Relaxed structures: Pm-3m ScF3(110) on Pnma Sb2S3(100)

2 cells of ScF3(110) on 1 of Sb2S3(100), with [001] along [010]; the film is strained by −1.6% and −4.8% in the plane and +1.9% along its normal. The learned potential PET-MAD placed the film on the substrate, for up to three pairs of terminations. DFT then relaxed up to 6 Å on each side of the interface, with the rest of the substrate held and the rest of the film rigid, and the same atoms of each slab alone.

The interface (42 F, 24 S, 16 Sb and 14 Sc atoms), relaxed in r2SCAN+rVV10:
96
Lattice="3.8389 0 0 0 11.2201 0 0 0 57.6" pbc="T T F"
S 0.951 2.081 7.201
Sb 2.872 0.428 7.89
S 2.871 4.945 7.942
S 0.956 9.772 9.017
Sb 0.952 3.829 9.129
Sb 2.875 7.598 9.878
S 2.874 1.307 10.161
S 0.954 6.249 10.912
Sb 0.949 10.801 11.253
S 2.873 9.023 11.929
S 0.96 3.47 12.931
Sb 2.879 5.224 13.584
S 2.879 0.681 13.855
S 0.96 6.979 14.704
Sb 0.96 1.948 14.949
Sb 2.879 9.272 15.604
S 2.879 4.241 15.849
S 0.96 10.539 16.698
Sb 0.96 5.997 16.97
S 2.879 7.751 17.622
S 0.96 2.14 18.653
Sb 2.879 0.387 19.305
S 2.879 4.929 19.577
S 0.96 9.851 20.425
Sb 0.96 3.662 20.67
Sb 2.879 7.558 21.326
S 2.879 1.369 21.571
S 0.96 6.291 22.419
Sb 0.96 10.834 22.691
S 2.879 9.08 23.343
S 0.954 3.453 24.367
Sb 2.877 5.262 25.022
S 2.875 0.654 25.341
S 0.954 6.929 26.164
Sb 0.955 1.988 26.386
Sb 2.87 9.477 27.109
S 2.874 4.221 27.255
S 0.951 10.597 28.281
Sb 0.954 5.949 28.425
S 2.873 7.701 29.048
F 2.871 4.495 30.262
F 2.873 10.61 30.72
F 0.95 2.739 31.244
F 0.952 8.49 31.447
Sc 2.87 3.183 31.623
Sc 2.872 8.953 31.568
F 2.869 1.651 32.922
F 2.871 7.297 32.937
F 2.869 4.448 33.094
F 2.869 9.972 33.299
F 0.949 0.534 34.441
F 0.949 5.839 34.41
Sc 2.868 0.371 34.481
Sc 2.869 6.028 34.458
F 2.868 1.796 35.921
F 2.868 4.601 35.921
F 2.868 7.406 35.921
F 2.868 10.211 35.921
F 0.949 3.198 37.374
Sc 2.868 3.198 37.374
F 0.949 8.808 37.374
Sc 2.868 8.808 37.374
F 2.868 1.796 38.826
F 2.868 4.601 38.826
F 2.868 7.406 38.826
F 2.868 10.211 38.826
F 0.949 0.393 40.279
Sc 2.868 0.393 40.279
F 0.949 6.003 40.279
Sc 2.868 6.003 40.279
F 2.868 1.796 41.731
F 2.868 4.601 41.731
F 2.868 7.406 41.731
F 2.868 10.211 41.731
F 0.949 3.198 43.184
Sc 2.868 3.198 43.184
F 0.949 8.808 43.184
Sc 2.868 8.808 43.184
F 2.868 1.796 44.636
F 2.868 4.601 44.636
F 2.868 7.406 44.636
F 2.868 10.211 44.636
F 0.95 0.286 46.087
Sc 2.87 0.408 46.083
F 0.95 5.896 46.087
Sc 2.87 6.018 46.083
F 2.873 1.747 47.549
F 2.868 4.538 47.506
F 2.873 7.357 47.549
F 2.868 10.148 47.506
Sc 2.877 3.265 48.994
Sc 2.877 8.875 48.994
F 0.958 2.724 49.252
F 0.958 8.334 49.252
F 2.876 4.465 50.385
F 2.876 10.075 50.385

The strained slab of Pm-3m ScF3(110) alone (42 F and 14 Sc atoms), relaxed in r2SCAN+rVV10:
56
Lattice="3.8389 0 0 0 11.2201 0 0 0 33.6" pbc="T T F"
F 2.863 4.526 6.74
F 2.864 10.147 6.748
F 0.944 2.735 7.822
F 0.945 8.348 7.818
Sc 2.864 3.272 8.076
Sc 2.864 8.884 8.077
F 2.864 1.761 9.52
F 2.864 7.372 9.52
F 2.863 4.536 9.579
F 2.863 10.144 9.583
F 0.944 0.289 10.971
Sc 2.864 0.42 10.984
F 0.944 5.897 10.968
Sc 2.863 6.031 10.983
F 2.863 1.811 12.433
F 2.863 4.616 12.433
F 2.863 7.421 12.433
F 2.863 10.226 12.433
F 0.944 3.214 13.885
Sc 2.863 3.214 13.885
F 0.944 8.824 13.885
Sc 2.863 8.824 13.885
F 2.863 1.811 15.338
F 2.863 4.616 15.338
F 2.863 7.421 15.338
F 2.863 10.226 15.338
F 0.944 0.409 16.79
Sc 2.863 0.409 16.79
F 0.944 6.019 16.79
Sc 2.863 6.019 16.79
F 2.863 1.811 18.243
F 2.863 4.616 18.243
F 2.863 7.421 18.243
F 2.863 10.226 18.243
F 0.944 3.214 19.695
Sc 2.863 3.214 19.695
F 0.944 8.824 19.695
Sc 2.863 8.824 19.695
F 2.863 1.811 21.148
F 2.863 4.616 21.148
F 2.863 7.421 21.148
F 2.863 10.226 21.148
F 0.945 0.302 22.599
Sc 2.865 0.424 22.595
F 0.945 5.912 22.599
Sc 2.865 6.034 22.595
F 2.863 4.554 24.018
F 2.863 10.164 24.018
F 2.868 1.762 24.061
F 2.868 7.372 24.061
Sc 2.872 3.281 25.505
Sc 2.872 8.891 25.505
F 0.953 2.739 25.764
F 0.953 8.349 25.764
F 2.871 4.48 26.896
F 2.871 10.09 26.896
